Relaxed crystal structures

SrBrF (P4/nmm), relaxed in r2SCAN:
{"group": "P4/nmm", "origin": 2, "cell": {"a": 4.216, "c": 7.416}, "sites": [["Sr", "2c", 0.25, 0.25, 0.1835], ["F", "2a", 0.75, 0.25, 0], ["Br", "2c", 0.25, 0.25, 0.6501]]}

CaBrF (P4/nmm), relaxed in r2SCAN:
{"group": "P4/nmm", "origin": 2, "cell": {"a": 3.858, "c": 8.35}, "sites": [["Ca", "2c", 0.25, 0.25, 0.1579], ["F", "2a", 0.75, 0.25, 0], ["Br", "2c", 0.25, 0.25, 0.6763]]}

CaIF (P4/nmm), relaxed in r2SCAN:
{"group": "P4/nmm", "origin": 2, "cell": {"a": 4.007, "c": 9.326}, "sites": [["Ca", "2c", 0.25, 0.25, 0.1345], ["F", "2a", 0.75, 0.25, 0], ["I", "2c", 0.25, 0.25, 0.6881]]}

SrIF (Pnma), relaxed in r2SCAN:
{"group": "Pnma", "cell": {"a": 7.768, "b": 4.262, "c": 10.226}, "sites": [["Sr", "4c", 0.3135, 0.25, 0.0729], ["F", "4c", 0.1166, 0.25, 0.48], ["I", "4c", 0.0189, 0.25, 0.8196]]}

SrIF (R-3m), relaxed in r2SCAN:
{"group": "R-3m", "cell": {"a": 4.38, "c": 32.918}, "sites": [["Sr", "6c", 0, 0, 0.3827], ["F", "6c", 0, 0, 0.3087], ["I", "6c", 0, 0, 0.1102]]}
